Relaxed crystal structures

LaAlWO6 (P312), relaxed in r2SCAN:
{"group": "P312", "cell": {"a": 5.065, "c": 5.185}, "sites": [["La", "1a", 0, 0, 0], ["W", "1d", "1/3", "2/3", 0.5], ["Al", "1f", "2/3", "1/3", 0.5], ["O", "6l", 0.3804, 0.002, 0.2943]]}

LaAgO2 (P63/mmc), relaxed in r2SCAN:
{"group": "P6_3/mmc", "cell": {"a": 3.82, "c": 12.306}, "sites": [["La", "2a", 0, 0, 0], ["Ag", "2c", "1/3", "2/3", 0.25], ["O", "4f", "1/3", "2/3", 0.0843]]}

La3Cu4ScO8 (P63/mmc), relaxed in r2SCAN:
{"group": "P6_3/mmc", "cell": {"a": 7.388, "c": 11.293}, "sites": [["Sc", "2a", 0, 0, 0], ["La", "6g", 0.5, 0, 0], ["Cu", "6h", 0.1456, 0.2912, 0.25], ["Cu", "2d", "2/3", "1/3", 0.25], ["O", "12k", 0.1503, 0.3006, 0.0903], ["O", "4f", "2/3", "1/3", 0.0915]]}
